Relaxed surfaces of Li5V12O30 (Amm2)

Miller indices refer to the conventional cell with roughly a = 11.3 Å, b = 10.8 Å, c = 9.9 Å. A slab's termination, or an adsorbate's site, needn't be the most stable one. Unless it was free, the lattice is the bulk crystal's, which may come from another functional.

A (001) slab (10 Li, 60 O and 24 V atoms, net moment 7.8 μB), relaxed in r2SCAN with the first 45 atoms held:
94
Lattice="10.7488 0 0 0 11.2359 0 0 0 26.4355" pbc="T T F"
O 1.788 2 10.832
O 8.961 1.998 10.833
O 1.788 9.236 10.832
O 8.961 9.238 10.833
O 3.52 0 10.999
O 7.233 0 10.992
O 0.002 0 11.091
V 1.794 3.954 11.187
V 5.38 3.95 11.169
V 8.958 3.953 11.186
V 1.794 7.282 11.187
V 5.38 7.286 11.169
V 8.958 7.283 11.186
Li 1.827 0 12.228
Li 8.925 0 12.237
O 5.384 4.221 12.742
O 5.384 7.014 12.742
O 1.793 4.23 12.758
O 8.955 4.233 12.756
O 1.793 7.006 12.758
O 8.955 7.003 12.756
O 1.784 1.402 13.655
O 5.378 1.438 13.715
O 8.971 1.403 13.656
O 1.784 9.834 13.655
O 5.378 9.798 13.715
O 8.971 9.833 13.656
Li 1.796 5.618 14.207
Li 5.379 5.618 14.183
Li 8.959 5.618 14.203
V 1.789 1.659 15.229
V 8.966 1.657 15.231
V 1.789 9.577 15.229
V 8.966 9.579 15.231
V 5.376 1.675 15.263
O 10.745 5.618 15.337
V 5.376 9.561 15.263
O 3.589 5.618 15.356
O 7.175 5.618 15.355
O 1.802 3.623 15.581
O 5.378 3.627 15.588
O 8.953 3.608 15.588
O 1.802 7.613 15.581
O 5.378 7.609 15.588
O 8.953 7.628 15.588
Li 1.916 0 8.267
Li 8.849 0 8.266
O 10.747 1.342 8.739
O 3.313 1.401 8.684
O 7.44 1.401 8.679
O 3.313 9.835 8.684
O 7.44 9.835 8.679
O 10.747 9.894 8.739
V 3.565 1.654 10.248
V 7.188 1.653 10.242
V 3.565 9.582 10.248
V 7.188 9.583 10.242
V 0 1.672 10.321
V 0 9.564 10.321
O 1.802 5.618 10.529
O 5.377 5.618 10.533
O 8.952 5.618 10.528
O 5.377 1.985 10.572
O 5.377 9.251 10.572
O 0.001 3.585 10.658
O 3.579 3.564 10.683
O 7.176 3.565 10.675
O 0.001 7.651 10.658
O 3.579 7.672 10.683
O 7.176 7.671 10.675
O 0.007 2.044 15.775
O 3.588 2.032 15.784
O 7.165 2.03 15.782
O 0.007 9.192 15.775
O 3.588 9.204 15.784
O 7.165 9.206 15.782
O 1.79 0 15.886
O 5.375 0 15.92
O 8.968 0 15.894
V 0.006 3.934 16.112
V 3.582 3.937 16.116
V 7.17 3.933 16.124
V 0.006 7.302 16.112
V 3.582 7.299 16.116
V 7.17 7.303 16.124
O 0.004 4.282 17.711
O 3.537 4.274 17.707
O 7.155 4.272 17.723
O 0.004 6.954 17.711
O 3.537 6.962 17.707
O 7.155 6.964 17.723
Li 1.934 5.618 18.031
Li 5.696 5.618 18.087
Li 9.238 5.618 18.052

A (001) slab (10 Li, 60 O and 24 V atoms, net moment 8 μB), relaxed in r2SCAN with the first 46 atoms held:
94
Lattice="10.7488 0 0 0 11.2359 0 0 0 26.4355" pbc="T T F"
Li 1.916 0 7.017
Li 8.849 0 7.016
O 3.313 1.401 7.434
O 7.44 1.401 7.429
O 3.313 9.835 7.434
O 7.44 9.835 7.429
O 10.747 1.342 7.489
O 10.747 9.894 7.489
V 3.565 1.654 8.998
V 7.188 1.653 8.992
V 3.565 9.582 8.998
V 7.188 9.583 8.992
V 0 1.672 9.071
V 0 9.564 9.071
O 5.377 1.985 9.322
O 1.802 5.618 9.279
O 5.377 5.618 9.283
O 8.952 5.618 9.278
O 5.377 9.251 9.322
O 0.001 3.585 9.408
O 3.579 3.564 9.433
O 7.176 3.565 9.425
O 0.001 7.651 9.408
O 3.579 7.672 9.433
O 7.176 7.671 9.425
O 1.788 2 9.582
O 8.961 1.998 9.583
O 1.788 9.236 9.582
O 8.961 9.238 9.583
O 3.52 0 9.749
O 7.233 0 9.742
O 0.002 0 9.841
V 1.794 3.954 9.937
V 5.38 3.95 9.919
V 8.958 3.953 9.936
V 1.794 7.282 9.937
V 5.38 7.286 9.919
V 8.958 7.283 9.936
Li 1.827 0 10.978
Li 8.925 0 10.987
O 1.793 4.23 11.508
O 5.384 4.221 11.492
O 8.955 4.233 11.506
O 1.793 7.006 11.508
O 5.384 7.014 11.492
O 8.955 7.003 11.506
O 1.77 1.412 12.376
O 8.985 1.419 12.417
O 5.401 1.486 12.376
O 5.401 9.75 12.376
O 1.77 9.824 12.376
O 8.985 9.817 12.417
Li 1.769 5.618 12.905
Li 5.399 5.618 12.889
Li 8.978 5.618 12.913
V 5.386 1.654 13.937
V 5.386 9.582 13.937
V 1.801 1.645 13.954
V 8.966 1.646 13.997
O 3.585 5.618 14.036
V 1.801 9.591 13.954
V 8.966 9.59 13.997
O 7.204 5.618 14.084
O 10.732 5.618 14.071
O 1.806 3.651 14.318
O 5.38 3.667 14.302
O 1.806 7.585 14.318
O 5.38 7.569 14.302
O 8.966 3.617 14.44
O 8.966 7.619 14.44
O 0.022 2.045 14.52
O 3.601 2.043 14.471
O 7.156 2.042 14.498
O 0.022 9.191 14.52
O 3.601 9.193 14.471
O 7.156 9.194 14.498
O 1.815 0 14.619
O 5.378 0 14.589
O 8.959 0 14.665
V 3.596 3.949 14.808
V 3.596 7.287 14.808
V 0.029 3.936 14.867
V 7.152 3.947 14.864
V 0.029 7.3 14.867
V 7.152 7.289 14.864
O 3.588 4.295 16.401
O 3.588 6.94 16.401
O 0.097 4.287 16.471
O 7.04 4.267 16.451
O 0.097 6.948 16.471
O 7.04 6.969 16.451
Li 1.922 5.618 16.73
Li 5.464 5.618 16.765
Li 9.439 5.618 16.858

A (001) slab (10 Li, 60 O and 24 V atoms, net moment 7.8 μB), relaxed in r2SCAN with the first 48 atoms held:
94
Lattice="10.7488 0 0 0 11.2359 0 0 0 26.4355" pbc="T T F"
Li 5.696 5.618 7.098
Li 9.238 5.618 7.133
Li 1.934 5.618 7.155
O 0.004 4.282 7.475
O 3.537 4.274 7.479
O 7.155 4.272 7.463
O 0.004 6.954 7.475
O 3.537 6.962 7.479
O 7.155 6.964 7.463
V 0.006 3.934 9.074
V 3.582 3.937 9.069
V 7.17 3.933 9.061
V 0.006 7.302 9.074
V 3.582 7.299 9.069
V 7.17 7.303 9.061
O 1.79 0 9.299
O 5.375 0 9.265
O 8.968 0 9.292
O 0.007 2.044 9.411
O 3.588 2.032 9.402
O 7.165 2.03 9.404
O 0.007 9.192 9.411
O 3.588 9.204 9.402
O 7.165 9.206 9.404
O 1.802 3.623 9.604
O 5.378 3.627 9.598
O 8.953 3.608 9.598
O 1.802 7.613 9.604
O 5.378 7.609 9.598
O 8.953 7.628 9.598
O 3.589 5.618 9.829
O 7.175 5.618 9.83
O 10.745 5.618 9.848
V 5.376 1.675 9.923
V 5.376 9.561 9.923
V 1.789 1.659 9.957
V 8.966 1.657 9.955
V 1.789 9.577 9.957
V 8.966 9.579 9.955
Li 1.796 5.618 10.978
Li 5.379 5.618 11.002
Li 8.959 5.618 10.983
O 1.784 1.402 11.53
O 5.378 1.438 11.47
O 8.971 1.403 11.529
O 1.784 9.834 11.53
O 5.378 9.798 11.47
O 8.971 9.833 11.529
O 1.829 4.217 12.379
O 8.903 4.216 12.378
O 1.829 7.019 12.379
O 8.903 7.02 12.378
O 5.361 4.184 12.52
O 5.361 7.052 12.52
Li 1.883 0 12.931
Li 8.855 0 12.924
O 10.74 0 14.022
V 1.79 3.971 13.958
V 8.94 3.971 13.957
V 1.79 7.264 13.958
V 8.94 7.265 13.957
V 5.364 3.961 14.105
V 5.364 7.275 14.105
O 3.552 0 14.292
O 7.177 0 14.288
O 1.776 1.982 14.288
O 8.955 1.983 14.288
O 1.776 9.254 14.288
O 8.955 9.253 14.288
O 3.547 3.587 14.545
O 7.182 3.586 14.54
O 10.74 3.582 14.454
O 3.547 7.648 14.545
O 7.182 7.649 14.54
O 10.74 7.654 14.454
O 1.766 5.618 14.623
O 8.964 5.618 14.623
O 5.364 2.042 14.741
O 5.364 9.194 14.741
V 10.74 1.667 14.789
O 5.366 5.618 14.752
V 10.74 9.569 14.789
V 3.528 1.67 14.991
V 7.201 1.669 14.988
V 3.528 9.566 14.991
V 7.201 9.567 14.988
O 10.74 1.333 16.373
O 10.74 9.903 16.373
O 3.202 1.43 16.542
O 7.526 1.428 16.538
O 3.202 9.806 16.542
O 7.526 9.808 16.538
Li 1.792 0 16.891
Li 8.937 0 16.891

A (001) slab with CO added as an adsorbate (1 C, 10 Li, 61 O and 24 V atoms, net moment 7.8 μB), relaxed in r2SCAN with the first 48 atoms held:
96
Lattice="10.7488 0 0 0 11.2359 0 0 0 26.4355" pbc="T T F"
Li 5.696 5.618 7.098
Li 9.238 5.618 7.133
Li 1.934 5.618 7.155
O 0.004 4.282 7.475
O 3.537 4.274 7.479
O 7.155 4.272 7.463
O 0.004 6.954 7.475
O 3.537 6.962 7.479
O 7.155 6.964 7.463
V 0.006 3.934 9.074
V 3.582 3.937 9.069
V 7.17 3.933 9.061
V 0.006 7.302 9.074
V 3.582 7.299 9.069
V 7.17 7.303 9.061
O 1.79 0 9.299
O 5.375 0 9.265
O 8.968 0 9.292
O 0.007 2.044 9.411
O 3.588 2.032 9.402
O 7.165 2.03 9.404
O 0.007 9.192 9.411
O 3.588 9.204 9.402
O 7.165 9.206 9.404
O 1.802 3.623 9.604
O 5.378 3.627 9.598
O 8.953 3.608 9.598
O 1.802 7.613 9.604
O 5.378 7.609 9.598
O 8.953 7.628 9.598
O 3.589 5.618 9.829
O 7.175 5.618 9.83
O 10.745 5.618 9.848
V 5.376 1.675 9.923
V 5.376 9.561 9.923
V 1.789 1.659 9.957
V 8.966 1.657 9.955
V 1.789 9.577 9.957
V 8.966 9.579 9.955
Li 1.796 5.618 10.978
Li 5.379 5.618 11.002
Li 8.959 5.618 10.983
O 1.784 1.402 11.53
O 5.378 1.438 11.47
O 8.971 1.403 11.529
O 1.784 9.834 11.53
O 5.378 9.798 11.47
O 8.971 9.833 11.529
O 1.84 4.217 12.381
O 8.924 4.217 12.377
O 1.84 7.019 12.381
O 8.924 7.019 12.377
O 5.379 4.186 12.516
O 5.379 7.05 12.516
Li 1.891 0 12.936
Li 8.87 0 12.927
O 0.007 0 14.027
V 1.805 3.971 13.96
V 8.957 3.972 13.956
V 1.805 7.265 13.96
V 8.957 7.264 13.956
V 5.381 3.961 14.1
V 5.381 7.274 14.1
O 3.567 0 14.293
O 7.193 0 14.286
O 1.791 1.983 14.297
O 8.971 1.982 14.283
O 1.791 9.253 14.297
O 8.971 9.254 14.283
O 0.006 3.583 14.458
O 3.564 3.588 14.54
O 7.199 3.587 14.537
O 3.564 7.648 14.54
O 7.199 7.649 14.537
O 0.006 7.653 14.458
O 1.782 5.618 14.626
O 8.979 5.618 14.622
O 5.381 2.043 14.731
O 5.382 5.618 14.749
O 5.381 9.193 14.731
V 0.004 1.668 14.794
V 0.004 9.568 14.794
V 3.547 1.67 14.99
V 7.218 1.67 14.983
V 3.547 9.566 14.99
V 7.218 9.566 14.983
O 10.735 1.338 16.378
O 10.735 9.898 16.378
O 3.24 1.437 16.545
O 7.541 1.43 16.535
O 3.24 9.799 16.545
O 7.541 9.806 16.535
Li 8.967 0 16.865
Li 1.815 0 16.957
C 2.065 0 19.209
O 2.376 0 20.287
